Relaxed crystal structures

CoAs (P63/mmc), relaxed in r2SCAN:
{"group": "P6_3/mmc", "cell": {"a": 3.541, "c": 4.989}, "sites": [["Co", "2a", 0, 0, 0], ["As", "2c", "1/3", "2/3", 0.25]]}

CoSn (Pnma), relaxed in r2SCAN:
{"group": "Pnma", "cell": {"a": 5.961, "b": 3.485, "c": 6.53}, "sites": [["Co", "4c", 0.0053, 0.25, 0.2007], ["Sn", "4c", 0.2027, 0.25, 0.5725]]}
